Relaxed crystal structures

HfFeNi4 (F-43m), relaxed in r2SCAN:
{"group": "F-43m", "cell": {"a": 6.674}, "sites": [["Hf", "4a", 0, 0, 0], ["Fe", "4c", 0.25, 0.25, 0.25], ["Ni", "16e", 0.624, 0.624, 0.624]]}
